Relaxed structures: Pnma CaTiO3(010) on Pnma Ca2GeO4(010)

2 cells of CaTiO3(010) on 1 of Ca2GeO4(010), with [001] along [001]; the film is strained by +4.3% and −2.3% in the plane and −0.3% along its normal. The learned potential PET-MAD placed the film on the substrate, for up to three pairs of terminations. DFT then relaxed up to 6 Å on each side of the interface, with the rest of the substrate held and the rest of the film rigid, and the same atoms of each slab alone.

The interface (44 Ca, 12 Ge, 108 O and 20 Ti atoms), relaxed in r2SCAN+rVV10:
184
Lattice="5.2371 0 0 0 11.3542 0 0 0 51.84" pbc="T T F"
Ca 4.988 0.56 6.725
O 3.812 9.83 6.679
O 4.711 2.891 7.136
O 4.401 6.026 7.885
O 1.135 10.409 7.979
Ge 5.043 4.382 8.096
Ca 5.108 8.162 8.101
Ge 2.886 10.291 8.086
O 1.52 4.49 8.258
O 3.558 0.561 8.359
Ca 2.704 2.634 8.495
O 3.619 9.378 9.427
O 4.139 3.944 9.611
Ca 2.712 5.812 9.583
Ca 5.197 11.231 9.884
O 1.396 1.783 10.137
O 1.077 7.643 10.052
O 1.18 5.205 11.423
Ge 0.38 6.785 11.446
O 3.982 1.031 11.486
Ge 2.241 1.061 11.508
Ca 5.233 3.231 11.486
O 3.871 6.766 11.458
Ca 2.645 8.812 11.52
O 1.508 10.787 11.519
O 1.487 1.864 12.879
O 1.132 7.541 12.879
Ca 0 0 13.171
Ca 2.619 5.677 13.171
O 4.105 3.813 13.463
O 3.75 9.49 13.463
O 3.729 0.528 14.863
Ca 2.577 2.505 14.863
O 1.386 4.622 14.863
Ge 4.877 4.583 14.863
O 4.126 6.205 14.863
Ca 0.042 8.182 14.863
O 1.232 10.299 14.863
Ge 2.979 10.26 14.863
O 4.105 3.813 16.263
O 3.75 9.49 16.263
Ca 0 0 16.556
Ca 2.619 5.677 16.556
O 1.487 1.864 16.848
O 1.132 7.541 16.848
Ge 2.258 1.094 18.248
O 4.005 1.055 18.248
Ca 5.195 3.172 18.248
O 1.111 5.149 18.248
O 3.851 6.732 18.248
Ge 0.36 6.771 18.248
Ca 2.66 8.849 18.248
O 1.508 10.826 18.248
O 1.487 1.864 19.648
O 1.132 7.541 19.648
Ca 0 0 19.94
Ca 2.619 5.677 19.94
O 4.105 3.813 20.233
O 3.75 9.49 20.233
O 3.747 0.512 21.647
Ca 2.571 2.478 21.626
Ge 4.863 4.602 21.619
O 4.116 6.221 21.625
Ca 0.042 8.195 21.593
O 1.241 10.284 21.63
Ge 2.983 10.263 21.627
O 1.368 4.644 21.654
O 4.04 3.85 22.999
O 3.751 9.451 23.006
Ca 2.629 5.74 23.326
Ca 0.006 11.243 23.422
O 1.413 1.798 23.536
O 1.159 7.604 23.596
O 3.987 1.121 24.847
Ca 5.149 3.04 24.796
Ge 2.271 1.082 24.933
O 0.92 5.148 24.924
Ge 0.349 6.835 24.953
O 3.863 6.808 25.015
Ca 2.728 8.916 24.983
O 1.576 10.849 25.078
O 1.703 2.286 26.163
O 1.341 7.545 26.289
Ca 2.134 5.072 26.755
O 3.425 9.162 27.557
O 3.612 3.542 27.664
O 3.232 0.633 27.911
Ti 2.206 2.213 27.992
Ti 2.062 8.053 28.034
O 3.337 6.308 28.095
Ti 4.641 10.806 28.215
O 0.616 0.829 28.44
O 0.978 3.769 28.371
Ti 4.677 5.073 28.4
O 0.813 9.39 28.43
O 0.708 6.409 28.541
Ca 4.837 2.377 29.897
Ca 4.753 8.052 29.89
Ca 1.974 10.96 29.936
O 2.493 2.133 30.007
O 2.439 7.893 30.003
O 4.241 10.541 29.98
O 4.254 4.749 30.105
Ca 2.03 5.329 30.108
O 0.547 1.015 31.569
O 1.016 3.872 31.648
O 0.539 6.705 31.586
O 0.996 9.567 31.619
Ti 2.083 2.069 31.88
Ti 2.053 7.788 31.882
Ti 4.718 4.871 31.999
Ti 4.707 10.579 31.954
O 3.163 0.547 32.222
O 3.153 6.235 32.192
O 3.63 3.386 32.301
O 3.629 9.08 32.254
Ca 4.628 1.868 33.811
O 1.677 2.3 33.81
Ca 2.151 4.708 33.811
O 5.102 5.137 33.811
Ca 4.628 7.545 33.811
O 1.677 7.977 33.81
Ca 2.151 10.385 33.811
O 5.102 10.814 33.811
O 3.163 0.522 35.399
O 3.613 3.362 35.399
O 3.163 6.199 35.399
O 3.613 9.039 35.399
Ti 2.08 2.165 35.71
Ti 4.7 5.003 35.71
Ti 2.08 7.842 35.71
Ti 4.7 10.68 35.71
O 0.545 0.974 36.019
O 0.994 3.812 36.021
O 0.545 6.651 36.019
O 0.994 9.489 36.021
O 2.483 2.034 37.609
Ca 4.769 2.463 37.61
O 4.296 4.873 37.609
Ca 2.009 5.303 37.61
O 2.483 7.712 37.609
Ca 4.769 8.14 37.61
O 4.296 10.55 37.609
Ca 2.009 10.98 37.61
O 0.548 0.972 39.198
O 0.996 3.809 39.198
O 0.548 6.649 39.198
O 0.996 9.487 39.198
Ti 2.079 2.168 39.51
Ti 4.698 5.005 39.509
Ti 2.079 7.846 39.51
Ti 4.698 10.682 39.509
O 3.166 0.521 39.822
O 3.615 3.36 39.82
O 3.166 6.198 39.822
O 3.615 9.037 39.82
Ca 4.639 1.862 41.352
O 1.678 2.289 41.387
Ca 2.143 4.7 41.354
O 5.102 5.126 41.388
Ca 4.639 7.539 41.352
O 1.678 7.966 41.387
Ca 2.143 10.377 41.354
O 5.102 10.803 41.388
O 3.132 0.456 42.999
O 3.647 3.294 42.998
O 3.132 6.133 42.999
O 3.647 8.971 42.998
Ti 2.09 2.278 43.34
Ti 4.698 5.118 43.34
Ti 2.09 7.955 43.34
Ti 4.698 10.795 43.34
O 0.508 0.998 43.599
O 1.034 3.837 43.6
O 0.508 6.676 43.599
O 1.034 9.515 43.6
Ca 4.66 2.561 44.965
Ca 2.127 5.396 44.964
Ca 4.66 8.238 44.965
Ca 2.127 11.074 44.964
O 2.443 2.008 45.168
O 4.339 4.846 45.168
O 2.443 7.686 45.168
O 4.339 10.523 45.168

The strained slab of Pnma CaTiO3(010) alone (20 Ca, 60 O and 20 Ti atoms), relaxed in r2SCAN+rVV10:
100
Lattice="5.2371 0 0 0 11.3542 0 0 0 30.72" pbc="T T F"
O 3.192 0.543 6.708
O 3.592 3.382 6.708
O 3.191 6.221 6.708
O 3.592 9.059 6.708
Ti 2.197 2.323 7.069
Ti 4.585 5.161 7.069
Ti 2.197 8 7.069
Ti 4.585 10.838 7.069
O 0.604 0.845 7.256
O 0.941 3.683 7.257
O 0.604 6.522 7.256
O 0.942 9.36 7.257
Ca 4.82 2.446 8.732
Ca 1.962 5.285 8.732
Ca 4.82 8.122 8.732
Ca 1.962 10.962 8.732
O 2.519 2.083 8.87
O 4.263 4.922 8.87
O 2.519 7.76 8.87
O 4.263 10.599 8.87
O 0.544 1.039 10.435
O 1.001 3.877 10.435
O 0.544 6.716 10.435
O 1.001 9.555 10.435
Ti 2.065 2.05 10.785
Ti 4.716 4.889 10.784
Ti 2.065 7.728 10.785
Ti 4.716 10.566 10.784
O 3.155 0.567 11.103
O 3.626 3.406 11.102
O 3.156 6.244 11.103
O 3.626 9.083 11.102
Ca 4.629 1.873 12.65
O 1.678 2.305 12.649
Ca 2.152 4.713 12.65
O 5.103 5.142 12.65
Ca 4.629 7.55 12.65
O 1.678 7.982 12.649
Ca 2.152 10.39 12.65
O 5.103 10.819 12.65
O 3.164 0.527 14.238
O 3.614 3.367 14.238
O 3.164 6.205 14.238
O 3.614 9.044 14.238
Ti 2.081 2.17 14.549
Ti 4.701 5.008 14.549
Ti 2.081 7.848 14.549
Ti 4.701 10.685 14.549
O 0.546 0.979 14.858
O 0.995 3.817 14.86
O 0.546 6.657 14.858
O 0.995 9.494 14.86
O 2.484 2.04 16.448
Ca 4.769 2.468 16.449
O 4.297 4.878 16.448
Ca 2.01 5.308 16.449
O 2.484 7.717 16.448
Ca 4.769 8.146 16.449
O 4.297 10.555 16.448
Ca 2.01 10.985 16.449
O 0.549 0.977 18.037
O 0.997 3.815 18.037
O 0.549 6.654 18.037
O 0.997 9.492 18.037
Ti 2.08 2.174 18.349
Ti 4.699 5.01 18.348
Ti 2.08 7.851 18.349
Ti 4.699 10.687 18.348
O 3.167 0.526 18.66
O 3.616 3.365 18.659
O 3.167 6.203 18.66
O 3.616 9.042 18.659
Ca 4.64 1.867 20.191
O 1.679 2.294 20.226
Ca 2.144 4.705 20.193
O 5.103 5.131 20.227
Ca 4.64 7.544 20.191
O 1.679 7.971 20.226
Ca 2.144 10.383 20.193
O 5.103 10.809 20.227
O 3.133 0.461 21.838
O 3.648 3.299 21.837
O 3.133 6.138 21.838
O 3.648 8.976 21.837
Ti 2.091 2.283 22.179
Ti 4.699 5.123 22.179
Ti 2.091 7.96 22.179
Ti 4.699 10.8 22.179
O 0.509 1.004 22.439
O 1.035 3.843 22.439
O 0.509 6.681 22.439
O 1.035 9.52 22.439
Ca 4.661 2.566 23.804
Ca 2.128 5.402 23.803
Ca 4.661 8.243 23.804
Ca 2.128 11.079 23.803
O 2.443 2.014 24.007
O 4.34 4.851 24.007
O 2.443 7.691 24.007
O 4.34 10.528 24.007

The interface (44 Ca, 12 Ge, 108 O and 20 Ti atoms), relaxed in r2SCAN+rVV10:
184
Lattice="5.2371 0 0 0 11.3542 0 0 0 53.76" pbc="T T F"
Ca 4.988 0.56 7.412
O 3.812 9.83 7.367
O 4.711 2.891 7.824
O 4.401 6.026 8.572
O 1.135 10.409 8.667
Ge 5.043 4.382 8.783
Ca 5.108 8.162 8.788
Ge 2.886 10.291 8.774
O 1.52 4.49 8.945
O 3.558 0.561 9.046
Ca 2.704 2.634 9.182
O 3.619 9.378 10.115
O 4.139 3.944 10.299
Ca 2.712 5.812 10.27
Ca 5.197 11.231 10.571
O 1.077 7.643 10.74
O 1.396 1.783 10.825
O 1.18 5.205 12.11
Ge 0.38 6.785 12.134
O 3.871 6.766 12.146
O 3.982 1.031 12.173
Ge 2.241 1.061 12.196
Ca 5.233 3.231 12.173
Ca 2.645 8.812 12.207
O 1.508 10.787 12.206
O 1.487 1.864 13.566
O 1.132 7.541 13.566
Ca 0 0 13.858
Ca 2.619 5.677 13.858
O 4.105 3.813 14.151
O 3.75 9.49 14.151
O 3.729 0.528 15.551
Ca 2.577 2.505 15.551
O 1.386 4.622 15.551
Ge 4.877 4.583 15.551
O 4.126 6.205 15.551
Ca 0.042 8.182 15.551
O 1.232 10.299 15.551
Ge 2.979 10.26 15.551
O 4.105 3.813 16.951
O 3.75 9.49 16.951
Ca 0 0 17.243
Ca 2.619 5.677 17.243
O 1.487 1.864 17.535
O 1.132 7.541 17.535
Ge 2.258 1.094 18.935
O 4.005 1.055 18.935
Ca 5.195 3.172 18.935
O 1.111 5.149 18.935
O 3.851 6.732 18.935
Ge 0.36 6.771 18.935
Ca 2.66 8.849 18.935
O 1.508 10.826 18.935
O 1.487 1.864 20.335
O 1.132 7.541 20.335
Ca 0 0 20.628
Ca 2.619 5.677 20.628
O 4.105 3.813 20.92
O 3.75 9.49 20.92
O 3.752 0.516 22.323
Ca 2.576 2.467 22.326
O 1.362 4.637 22.338
Ge 4.855 4.597 22.314
O 4.088 6.21 22.332
Ca 0.022 8.186 22.272
O 1.24 10.275 22.33
Ge 2.983 10.273 22.309
O 4.077 3.847 23.715
O 3.762 9.45 23.676
Ca 2.584 5.641 24.023
Ca 0 11.304 24.126
O 1.452 1.815 24.224
O 1.102 7.514 24.26
Ca 0.028 3.041 25.538
Ca 2.549 8.902 25.486
O 4.008 1.141 25.593
Ge 2.279 1.133 25.69
Ge 0.32 6.831 25.688
O 3.816 6.806 25.702
O 1.619 10.855 25.706
O 1.001 5.195 25.828
O 1.661 2.206 26.927
O 1.147 7.672 27.018
Ca 2.556 5.932 27.414
O 4.198 1.979 29.15
Ca 1.907 2.337 29.147
O 2.283 4.626 29.118
O 3.825 7.248 29.088
O 2.309 10.419 29.116
Ca 1.708 8.221 29.235
Ca 4.498 11.049 29.163
Ca 4.524 5.03 29.541
O 0.178 9.332 30.534
O 0.81 6.472 30.606
O 0.829 0.82 30.678
O 0.4 3.626 30.816
Ti 4.361 7.753 30.886
Ti 1.898 10.653 30.916
Ti 4.486 2.093 30.974
Ti 1.884 4.925 31.023
O 3.442 0.316 31.275
O 2.994 3.183 31.337
O 2.853 8.781 31.265
O 3.444 5.927 31.381
O 4.852 7.803 32.843
Ca 1.93 1.676 32.918
O 4.901 2.084 32.923
O 1.439 4.992 32.901
Ca 1.896 7.386 32.93
Ca 4.416 10.186 32.902
O 1.462 10.606 32.868
Ca 4.423 4.492 32.983
O 3.39 0.345 34.462
O 2.94 3.182 34.462
O 3.39 6.022 34.462
O 2.94 8.859 34.462
Ti 4.477 1.985 34.773
Ti 1.857 4.825 34.773
Ti 4.477 7.662 34.773
Ti 1.857 10.502 34.773
O 0.771 0.794 35.084
O 0.322 3.634 35.082
O 0.771 6.471 35.084
O 0.322 9.311 35.082
O 4.073 1.856 36.673
Ca 1.786 2.286 36.673
O 2.26 4.694 36.672
Ca 4.546 5.123 36.673
O 4.073 7.533 36.673
Ca 1.786 7.963 36.673
O 2.26 10.371 36.672
Ca 4.546 10.8 36.673
O 0.773 0.792 38.261
O 0.325 3.631 38.261
O 0.773 6.469 38.261
O 0.325 9.308 38.261
Ti 4.475 1.987 38.572
Ti 1.856 4.828 38.573
Ti 4.475 7.664 38.572
Ti 1.856 10.505 38.573
O 3.392 0.343 38.883
O 2.943 3.181 38.885
O 3.392 6.02 38.883
O 2.943 8.858 38.885
Ca 1.929 1.69 40.472
O 4.879 2.119 40.472
Ca 4.405 4.528 40.472
O 1.454 4.959 40.472
Ca 1.929 7.367 40.472
O 4.879 7.797 40.472
Ca 4.405 10.205 40.472
O 1.454 10.636 40.472
O 3.399 0.385 42.018
O 2.934 3.224 42.02
O 3.399 6.062 42.018
O 2.934 8.901 42.02
Ti 4.493 1.868 42.329
Ti 1.84 4.708 42.331
Ti 4.493 7.545 42.329
Ti 1.84 10.385 42.331
O 0.777 0.852 42.679
O 0.321 3.69 42.679
O 0.777 6.529 42.679
O 0.321 9.367 42.679
O 4.041 1.89 44.246
O 2.294 4.728 44.246
O 4.041 7.567 44.246
O 2.294 10.405 44.246
Ca 1.738 2.261 44.381
Ca 4.596 5.099 44.382
Ca 1.738 7.938 44.381
Ca 4.596 10.776 44.382
O 0.726 0.662 45.862
O 0.377 3.501 45.864
O 0.726 6.339 45.862
O 0.377 9.178 45.864
Ti 4.361 2.138 46.046
Ti 1.976 4.977 46.047
Ti 4.361 7.815 46.046
Ti 1.976 10.654 46.047
O 3.374 0.354 46.41
O 2.966 3.193 46.408
O 3.374 6.031 46.41
O 2.966 8.87 46.408

The strained slab of Pnma CaTiO3(010) alone (20 Ca, 60 O and 20 Ti atoms), relaxed in r2SCAN+rVV10:
100
Lattice="5.2371 0 0 0 11.3542 0 0 0 30.72" pbc="T T F"
O 4.106 1.81 6.709
O 2.222 4.649 6.709
O 4.106 7.487 6.709
O 2.222 10.326 6.709
Ca 1.9 2.372 6.913
Ca 4.428 5.21 6.913
Ca 1.9 8.049 6.913
Ca 4.428 10.887 6.913
O 0.817 0.816 8.278
O 0.274 3.654 8.278
O 0.817 6.493 8.278
O 0.274 9.331 8.278
Ti 4.468 2.086 8.541
Ti 1.86 4.925 8.541
Ti 4.468 7.763 8.541
Ti 1.86 10.602 8.541
O 3.426 0.254 8.885
O 2.903 3.093 8.886
O 3.426 5.931 8.885
O 2.903 8.77 8.886
Ca 1.919 1.657 10.53
O 4.878 2.091 10.484
Ca 4.409 4.495 10.531
O 1.45 4.931 10.484
Ca 1.919 7.335 10.53
O 4.878 7.768 10.484
Ca 4.409 10.172 10.531
O 1.45 10.608 10.484
O 3.387 0.327 12.06
O 2.938 3.164 12.06
O 3.387 6.004 12.06
O 2.938 8.841 12.06
Ti 4.474 1.968 12.371
Ti 1.855 4.807 12.371
Ti 4.474 7.645 12.371
Ti 1.855 10.484 12.371
O 0.769 0.776 12.682
O 0.319 3.616 12.68
O 0.769 6.453 12.682
O 0.319 9.293 12.68
O 4.07 1.838 14.271
Ca 1.783 2.268 14.271
O 2.257 4.676 14.27
Ca 4.543 5.105 14.271
O 4.07 7.515 14.271
Ca 1.783 7.945 14.271
O 2.257 10.353 14.27
Ca 4.543 10.782 14.271
O 0.77 0.774 15.859
O 0.322 3.613 15.859
O 0.77 6.451 15.859
O 0.322 9.29 15.859
Ti 4.472 1.969 16.17
Ti 1.853 4.81 16.171
Ti 4.472 7.646 16.17
Ti 1.853 10.487 16.171
O 3.389 0.325 16.481
O 2.94 3.163 16.483
O 3.389 6.002 16.481
O 2.94 8.84 16.483
Ca 1.926 1.673 18.07
O 4.876 2.102 18.07
Ca 4.403 4.51 18.07
O 1.452 4.941 18.07
Ca 1.926 7.35 18.07
O 4.876 7.779 18.07
Ca 4.403 10.187 18.07
O 1.452 10.618 18.07
O 3.397 0.367 19.616
O 2.932 3.206 19.617
O 3.397 6.045 19.616
O 2.932 8.883 19.617
Ti 4.491 1.85 19.927
Ti 1.837 4.69 19.929
Ti 4.491 7.527 19.927
Ti 1.837 10.367 19.929
O 0.775 0.834 20.277
O 0.318 3.672 20.277
O 0.775 6.511 20.277
O 0.318 9.349 20.277
O 4.038 1.872 21.844
O 2.292 4.71 21.844
O 4.038 7.549 21.844
O 2.292 10.387 21.844
Ca 1.736 2.243 21.979
Ca 4.594 5.081 21.98
Ca 1.736 7.92 21.979
Ca 4.594 10.758 21.98
O 0.723 0.644 23.46
O 0.374 3.483 23.462
O 0.723 6.322 23.46
O 0.374 9.161 23.462
Ti 4.358 2.12 23.644
Ti 1.973 4.959 23.645
Ti 4.358 7.797 23.644
Ti 1.973 10.636 23.645
O 3.372 0.336 24.008
O 2.963 3.175 24.006
O 3.372 6.013 24.008
O 2.963 8.853 24.006
